Relaxed structures: ZrS2 on PtS2

In the stack, the two sheets are strained by up to about 3% to share a cell.

The stack (Pt13S50Zr12), relaxed in r2SCAN+rVV10:
75
Lattice="12.7279 0 0 6.3639 11.0227 0 0 0 22.6609" pbc="T T F"
S 7.343 0.283 7.002
S 3.916 1.13 7.002
S 13.216 1.979 7.002
S 9.791 2.827 7.001
S 6.364 3.674 7.002
S 2.937 4.522 7.002
S 12.237 5.371 7.001
S 8.812 6.218 7.002
S 5.384 7.066 7.002
S 14.687 7.912 7.001
S 11.261 8.762 7.002
S 7.833 9.61 7.003
S 17.134 10.457 7.002
Pt 0 0 8.249
Pt 9.303 0.847 8.245
Pt 5.874 1.696 8.244
Pt 2.447 2.543 8.246
Pt 11.749 3.391 8.246
Pt 8.322 4.24 8.245
Pt 4.895 5.087 8.245
Pt 14.196 5.936 8.247
Pt 10.77 6.784 8.247
Pt 7.343 7.632 8.247
Pt 16.645 8.479 8.247
Pt 13.218 9.326 8.246
Pt 9.79 10.174 8.247
S 1.96 0.563 9.493
S 11.261 1.417 9.491
S 7.834 2.263 9.48
S 4.405 3.105 9.484
S 13.706 3.957 9.491
S 10.279 4.808 9.489
S 6.848 5.652 9.486
S 16.152 6.499 9.491
S 12.729 7.348 9.493
S 9.301 8.196 9.492
S 5.873 9.045 9.494
S 15.179 9.893 9.488
S 11.753 10.737 9.487
S 4.548 0.172 12.778
S 10.916 0.167 12.774
S 1.37 2.008 12.774
S 7.733 2.005 12.787
S 4.554 3.849 12.782
S 10.919 3.841 12.778
S 7.739 5.681 12.779
S 14.099 5.683 12.772
S 4.554 7.52 12.774
S 10.916 7.518 12.774
S 7.735 9.357 12.772
S 14.095 9.355 12.777
Zr 0.31 0.169 14.219
Zr 6.674 0.17 14.22
Zr 3.492 2.006 14.22
Zr 9.856 2.007 14.22
Zr 6.674 3.844 14.22
Zr 13.038 3.844 14.219
Zr 3.491 5.68 14.219
Zr 9.855 5.682 14.219
Zr 6.674 7.518 14.219
Zr 13.038 7.518 14.219
Zr 9.857 9.356 14.219
Zr 16.221 9.356 14.219
S 2.431 0.17 15.662
S 8.796 0.168 15.662
S 5.611 2.008 15.662
S 11.976 2.007 15.662
S 2.43 3.845 15.663
S 8.795 3.844 15.663
S 5.615 5.682 15.662
S 11.978 5.681 15.662
S 8.795 7.52 15.662
S 15.158 7.519 15.662
S 5.613 9.355 15.663
S 11.976 9.356 15.663
